Relaxed structures: BaIn on amorphous Al2O3

The learned potential PET-MAD made the oxide and the electrode by melting and quenching. DFT then relaxed the atoms toward forces of 0.1 eV/Å.

A periodic stack of oxide and electrode (Al58Ba14In13O87), relaxed in r2SCAN:
172
Lattice="10.5 0 0 0 10.5 0 0 0 27.1755" pbc="T T T"
O 6.716 8.78 0.002
O 6.146 3.742 0.232
O 8.937 4.706 0.334
Al 0.204 0.664 0.527
Al 2.774 6.027 0.544
O 6.213 6.235 0.524
O 3.874 1.603 0.622
Al 5.647 2.063 0.581
Al 2.553 2.739 0.898
O 1.588 10.037 0.895
Al 3.422 10.347 0.85
Al 7.313 4.966 1.201
O 0.997 6.236 1.221
Al 1.009 8.141 1.201
Al 5.509 7.808 1.274
O 3.198 4.337 1.353
O 9.642 8.387 1.353
Al 10.013 5.424 1.589
O 4.825 9.629 1.691
O 3.889 6.924 1.772
O 10.018 1.343 2.01
O 6.062 1.631 2.242
O 8.533 6.244 2.261
O 2.096 2.53 2.646
O 7.919 9.955 2.629
O 7.139 4.291 2.815
O 6.449 7.858 2.755
Al 8.293 8.152 2.751
Al 6.149 10.373 2.775
Al 0.365 2.61 2.938
O 0.059 4.342 2.879
O 1.678 8.197 2.917
Al 3.209 3.908 3.16
Al 3.012 7.003 3.339
Al 9.041 0.664 3.445
Al 6.427 2.863 3.612
O 2.405 5.359 3.838
Al 7.843 5.681 3.897
O 4.564 3.142 4.056
O 7.676 1.6 4.17
O 10.215 1.922 4.376
O 8.34 7.509 4.426
Al 0.842 8.743 4.38
O 5.704 9.818 4.379
O 9.907 9.818 4.436
Al 0.571 5.231 4.499
Al 5.822 7.916 4.512
O 6.215 6.101 4.702
O 3.966 7.681 4.683
O 9.242 5.163 4.897
O 0.692 7.04 5.062
O 6.865 3.586 5.312
O 1.905 9.56 5.544
O 0.799 4.043 5.848
Al 7.503 2.01 5.939
Al 4.425 2.635 5.872
Al 0.029 2.469 5.985
Al 6.168 4.998 6.082
Al 3.215 8.486 6.126
Al 5.932 10.124 6.149
O 5.748 1.458 6.245
Al 8.058 7.491 6.204
O 6.569 8.379 6.183
Al 9.541 10.105 6.205
O 2.843 1.981 6.273
O 7.963 0.319 6.541
Al 9.191 4.812 6.639
O 4.716 4.233 6.705
O 0.21 0.862 6.785
O 8.962 2.994 6.802
O 9.574 8.4 6.822
Al 2.071 0.516 6.939
O 7.652 5.801 6.896
Al 0.543 7.257 6.856
O 4.38 9.533 6.893
O 2.266 7.452 7.259
O 10.301 5.848 7.616
Ba 2.512 4.675 7.944
Ba 9.107 1.218 9.424
Ba 3.655 9.189 9.372
Ba 9.724 6.4 10.412
In 6.989 8.887 10.929
In 2.553 6.124 11.469
In 6.361 1.165 11.854
Ba 6.005 4.898 11.945
Ba 2.287 2.784 12.749
In 8.865 2.989 12.651
Ba 4.209 8.961 13.256
In 7.778 7.659 13.425
Ba 10.357 9.9 13.449
In 3.345 5.823 14.305
Ba 10.332 5.766 14.94
In 7.23 4.03 15.214
Ba 6.518 0.602 15.424
In 9.773 2.226 15.525
In 5.986 6.847 15.493
In 2.854 0.726 15.628
In 4.264 3.467 15.72
In 0.25 10.372 16.873
Ba 3.043 7.949 17.451
In 5.84 4.914 17.793
Ba 8.38 7.851 18.254
Ba 1.804 3.386 18.363
Al 0 0.398 19.519
Ba 7.681 1.952 19.552
O 3.587 8.386 20.007
O 0.154 2.125 20.097
O 6.598 7.316 20.246
O 8.917 10.203 20.158
O 1.995 5.009 20.394
O 0.753 9.594 20.489
Al 6.025 4.948 20.612
Al 0.579 6.08 20.769
Al 4.955 7.641 20.846
O 5.904 3.193 20.896
O 9.505 7.262 20.917
Al 2.226 8.857 20.987
O 4.546 5.85 21.176
Al 9.606 9.086 21.382
Al 7.796 7.082 21.513
Al 0.346 3.025 21.635
Al 3.154 4.676 21.732
O 1.644 7.335 21.697
O 6.892 0.898 22.117
O 2.09 3.043 22.055
O 10.469 4.836 22.072
O 7.149 5.536 22.119
O 5.282 8.903 22.081
Al 5.631 2.302 22.415
O 7.994 8.596 22.393
O 2.542 9.86 22.458
O 9.649 2.246 22.623
O 4.341 3.638 22.906
O 10.297 9.439 23.019
Al 6.84 9.788 23.004
O 4.345 1.098 23.051
Al 8.152 1.705 23.206
Al 4.201 9.7 23.227
Al 3.064 2.299 23.341
O 2.812 5.499 23.363
Al 2.127 7.071 23.357
O 6.946 2.985 23.499
Al 1.207 10.342 23.536
Al 7.061 4.718 23.696
Al 10.282 5.234 23.776
O 1.563 1.432 24.107
O 0.485 6.851 24.071
O 3.277 8.162 24.177
O 8.012 0.294 24.288
O 5.648 9.649 24.382
Al 3.907 4.665 24.486
O 8.619 5.081 24.487
Al 10.198 8.406 24.513
O 5.697 5.06 24.805
O 3.029 3.182 24.995
O 0.355 4.137 25.109
O 1.13 9.404 25.09
Al 1.365 2.7 25.34
O 8.772 2.483 25.738
O 9.021 8.047 25.659
Al 2.638 8.71 25.723
Al 8.08 0.966 25.907
Al 9.209 4.092 25.878
Al 5.69 9.82 26.11
O 3.713 5.498 26.237
O 3.909 9.748 26.401
O 6.392 0.926 26.583
Al 5.418 5.162 26.56
O 9.217 0.026 26.908
O 1.182 2.114 27.036
O 2.197 7.682 27.029
Al 8.575 8.83 27.097

A periodic stack of oxide and electrode (Al58Ba14In13O87), relaxed in r2SCAN:
172
Lattice="10.5 0 0 0 10.5 0 0 0 26.7075" pbc="T T T"
O 4.855 2.562 0.116
O 10.462 7.544 0.104
O 4.216 5.469 0.191
O 5.983 10.45 0.229
Al 6.011 8.745 0.322
O 7.022 4.253 0.357
O 0.675 1.77 0.537
Al 0.911 3.536 0.591
Al 5.356 4.208 0.715
O 7.741 8.322 0.73
Al 2.63 5.47 1.009
Al 5.904 1.397 1.099
O 0.748 9.708 1.167
Al 8.178 3.563 1.41
O 9.925 4.066 1.403
O 4.753 8.194 1.375
O 2.435 3.782 1.608
O 7.635 1.827 1.66
Al 0.552 8.014 1.837
Al 0.996 0.732 1.999
O 1.819 6.681 1.989
Al 7.919 7.868 2.427
O 5.142 4.24 2.523
O 9.484 7.032 2.498
O 4.94 1.572 2.587
O 2.526 1.166 2.714
Al 3.5 2.879 2.762
Al 9.74 5.27 2.785
Al 8.344 0.727 2.897
O 8.08 4.583 2.909
O 6.493 6.949 3.032
Al 4.835 7.769 3.03
O 10.13 0.882 3.11
O 7.862 9.467 3.276
Al 6.469 5.162 3.389
Al 3.976 0.369 3.459
O 0.997 8.256 3.74
Al 1.859 6.631 3.849
O 3.755 6.608 3.844
O 0.64 5.146 3.868
O 4.609 9.281 4.01
O 2.865 3.449 4.385
O 8.128 1.432 4.48
Al 10.069 1.099 4.936
O 3.927 1.115 5.027
Al 1.251 3.943 5.112
O 6.718 5.188 5.127
Al 7.826 9.324 5.111
Al 0.497 9.013 5.283
O 10.465 2.733 5.413
O 1.221 0.16 5.488
O 9.434 9.958 5.484
O 2.073 6.363 5.637
Al 3.944 2.842 5.743
Al 3.837 6.33 5.665
Al 7.131 1.601 5.903
O 7.865 7.796 5.891
Al 4.914 9.299 5.873
O 6.525 10.292 5.927
O 5.748 2.708 6.113
Al 2.72 0.64 6.29
O 4.233 4.699 6.328
Al 7.823 6.123 6.281
O 4.832 7.592 6.297
Al 5.96 4.427 6.543
O 9.394 5.364 6.515
O 0.297 7.904 6.591
O 1.082 4.379 6.842
Al 0.651 6.169 6.925
O 2.882 2.217 7
O 8.281 2.344 7.02
Al 9.751 3.558 7.045
O 3.644 9.845 6.961
O 6.861 5.419 7.639
Ba 9.245 8.983 8.208
Ba 2.9 3.765 8.941
Ba 3.794 8.465 9.113
Ba 7.12 1.887 9.479
In 0.599 6.462 9.935
In 10.244 3.483 10.062
Ba 7.429 5.61 10.133
In 4.043 0.822 11.32
Ba 0.544 10.16 11.993
In 2.375 6.834 12.227
In 8.823 2.274 12.44
In 5.86 3.062 12.633
Ba 2.188 3.32 12.866
In 5.272 6.39 12.898
Ba 6.846 9.8 13.047
In 3.394 9.206 13.428
Ba 8.627 5.446 14.149
In 5.3 4.429 15.243
In 2.752 5.87 15.329
In 0.009 1.458 15.4
In 7.644 1.994 15.521
Ba 4.178 1.26 15.642
In 4.911 8.031 15.694
Ba 1.306 8.709 16.721
Ba 7.712 9.59 17.835
Ba 0.456 4.267 17.899
Ba 5.486 5.778 18.556
O 1.501 8.173 19.479
O 5.823 10.475 19.546
O 4.229 7.843 19.584
O 9.35 3.34 19.731
O 2.506 5.339 19.693
Al 2.731 7.046 20.04
O 6.42 2.949 20.066
Al 9.215 6.907 20.139
O 2.953 10.491 20.131
O 1.396 2.65 20.247
Al 4.516 9.48 20.156
O 0.149 0.298 20.405
Al 7.913 3.943 20.437
O 7.774 5.738 20.404
O 8.672 8.612 20.355
Al 1.425 9.587 20.449
Al 6.602 1.204 20.51
Al 10.147 2.071 20.645
O 8.323 1.007 20.666
O 3.79 2.883 20.847
Al 2.386 4.051 20.835
Al 2.651 1.524 20.932
O 5.371 5.262 21.212
Al 9.151 10.042 21.174
Al 5.336 3.557 21.42
O 10.106 6.623 21.748
O 2.701 7.061 21.868
O 4.622 9.239 21.887
O 5.873 1.156 22.135
Al 6.859 5.913 22.071
O 1.123 9.098 22.136
O 7.531 3.755 22.187
O 10.206 2.605 22.378
O 1.999 1.144 22.538
Al 1.029 7.348 22.471
O 2.154 4.074 22.605
Al 4.135 7.643 22.8
O 5.854 7.207 22.864
O 9.447 10.266 22.926
Al 8.824 3.23 23.327
O 5.071 3.531 23.25
Al 5.195 10.152 23.31
Al 0.744 10.448 23.321
Al 1.311 2.59 23.457
Al 9.237 6.213 23.534
Al 6.09 2.131 23.614
Al 3.522 4.295 23.767
O 6.87 9.614 23.916
O 7.8 1.886 24.114
O 3.837 5.998 24.121
O 0.563 6.775 24.059
O 9.444 4.577 24.175
Al 6.917 7.779 24.151
O 3.972 8.919 24.157
Al 8.336 0.144 24.27
O 4.938 1.064 24.437
O 0.467 1.412 24.531
O 2.781 2.982 24.774
O 8.562 7.561 24.765
O 1.125 9.51 24.811
Al 2.757 9.255 25.39
Al 3.769 1.714 25.608
O 5.81 7.619 25.62
Al 1.058 6.703 25.715
Al 4.256 6.757 25.656
O 9.245 10.172 25.761
Al 0.582 0.364 26.01
O 2.664 7.551 26.018
O 2.789 0.357 26.128
Al 9.065 8.435 26.213
O 1.4 5.096 26.444

A periodic stack of oxide and electrode (Al58Ba14In13O87), relaxed in r2SCAN:
172
Lattice="10.5 0 0 0 10.5 0 0 0 27.3218" pbc="T T T"
O 8.036 9.933 0.108
Al 3.784 1.53 0.161
O 4.688 3.055 0.203
O 5.734 7.83 0.355
O 5.11 0.236 0.543
Al 2.087 5.791 0.478
Al 9.318 5.636 0.586
Al 4.462 9.088 0.581
Al 6.3 3.502 0.781
O 8.722 3.925 0.807
Al 9.74 9.921 0.873
Al 6.804 0.337 0.996
O 7.222 2.016 1.053
O 9.944 1.142 1.182
O 0.44 5.441 1.189
O 8.28 6.821 1.178
O 2.347 7.383 1.29
O 1.191 9.725 1.333
Al 1.312 1.15 1.583
O 5.853 5.114 1.647
Al 6.637 6.777 1.574
Al 8.935 2.461 1.911
O 3.075 1.639 2.05
O 2.641 4.793 2.042
O 4.067 9.161 2.338
Al 4.297 5.039 2.545
O 9.507 9.091 2.456
O 0.21 2.979 2.698
Al 0.977 4.58 2.674
O 6.802 10.065 2.654
Al 3.026 7.806 2.833
Al 0.661 9.395 3.06
O 6.833 7.48 3.265
Al 7.996 8.875 3.338
O 0.979 0.564 3.402
O 4.227 6.621 3.385
O 8.128 2.271 3.457
Al 5.177 10.027 3.461
Al 3.644 2.312 3.568
O 4.571 3.864 3.818
O 1.692 8.235 3.924
O 5.052 1.236 4.027
Al 0.632 2.057 4.209
O 0.781 5.076 4.343
Al 6.813 1.896 4.509
Al 5.507 7.308 4.463
O 2.232 2.776 4.612
O 5.056 8.943 4.838
O 8.728 9.206 4.92
Al 5.136 4.339 5.512
O 10.122 1.636 5.583
O 6.5 3.247 5.639
O 7.239 0.763 5.741
Al 2.21 4.464 5.703
O 5.83 6.041 5.654
Al 1.585 7.761 5.726
Al 8.884 0.334 5.843
Al 10.241 5.376 5.77
O 10.387 7.154 5.986
O 8.55 5.056 6.09
O 2.43 6.275 6.057
Al 9.127 8.301 6.425
O 3.751 4.068 6.482
O 1.815 9.272 6.569
O 0.681 4.081 6.673
Ba 4.152 0.19 6.758
Al 7.734 3.62 6.893
Al 7.218 6.057 6.865
Al 0.008 2.469 7.185
O 9.599 9.853 7.189
O 7.839 7.581 7.306
O 8.86 2.656 7.755
O 6.737 4.714 7.892
Al 0.845 10.026 7.922
O 1.069 1.336 7.972
Ba 3.7 6.194 8.436
Ba 8.276 8.992 9.867
In 4.929 9.893 9.955
Ba 6.722 2.951 10.193
In 1.354 8.69 10.25
Ba 1.951 1.637 10.638
In 3.683 4.79 11.814
Ba 0.028 5.77 12.017
In 6.594 5.493 12.508
In 6.563 0.181 12.619
Ba 3.755 8.424 12.833
In 7.611 8.042 13.466
In 8.557 3.074 13.678
In 2.57 5.619 14.434
Ba 9.809 10.494 14.421
In 1.391 2.854 14.598
Ba 5.274 2.707 14.788
In 5.652 6.221 15.304
In 5.917 9.584 15.589
Ba 9.287 5.926 15.983
In 3.407 7.898 16.456
In 9.712 2.458 16.989
Ba 2.858 4.654 17.843
O 8.925 6.833 18.261
Ba 6.487 7.347 18.576
Ba 1.521 10.45 18.565
Ba 6.7 1.538 19.178
Al 10.058 3.929 19.52
Al 9.795 7.08 19.71
O 0.501 8.364 19.881
O 2.451 4.019 20.201
O 0.179 5.526 20.199
O 0.343 2.477 20.399
O 8.606 0.556 20.83
O 2.465 0.88 20.821
Al 4.979 4.891 20.807
O 8.584 3.639 20.919
O 6.573 5.996 20.948
O 8.519 7.868 20.855
Al 2.139 2.579 21.203
Al 9.408 2.042 21.284
Al 1.754 5.265 21.297
Al 3.835 10.397 21.416
Al 1.199 8.42 21.46
O 2.919 8.761 21.525
O 3.614 5.871 21.64
Al 8.821 9.489 21.585
Al 7.482 4.727 21.845
Al 7.128 7.365 22.063
O 5.982 3.843 22.154
O 1.276 6.807 22.249
O 10.489 9.451 22.337
O 3.584 2.647 22.508
O 1.352 3.835 22.483
Al 3.724 7.456 22.499
O 5.455 7.855 22.573
O 7.519 9.135 22.752
O 9.632 2.054 23.011
O 7.897 6.038 23.105
O 4.259 10.308 23.22
Al 5.273 2.626 23.278
Al 5.851 9.49 23.332
O 6.692 1.569 23.752
Al 2.801 3.681 23.781
Al 0.039 3.396 23.878
O 10.214 5.145 24.017
Al 0.998 6.388 23.989
Al 0.092 9.47 24.108
Al 8.388 1.468 24.207
O 3.165 7.883 24.203
O 2.468 5.392 24.253
O 10.253 7.695 24.367
O 4.448 3.54 24.624
Al 8.922 6.388 24.582
O 1.503 2.726 24.7
O 9.098 10.331 24.741
O 1.548 10.205 24.761
Al 3.615 9.68 24.905
O 5.484 9.123 25.091
O 9.063 2.788 25.22
O 5.094 6.224 25.427
Al 3.264 6.489 25.421
O 7.782 7.676 25.436
Al 1.957 1.261 25.536
O 3.677 0.899 25.694
Al 6.049 7.619 25.834
Al 8.672 9.089 25.988
Al 4.856 4.406 26.099
O 9.03 5.5 26.167
Al 8.355 3.886 26.327
O 1.62 6.876 26.283
O 6.634 4.125 26.453
O 3.201 8.996 26.686
O 3.395 5.217 26.794
O 10.271 8.9 26.817
Al 1.556 8.444 27.25
O 1.894 1.56 27.269
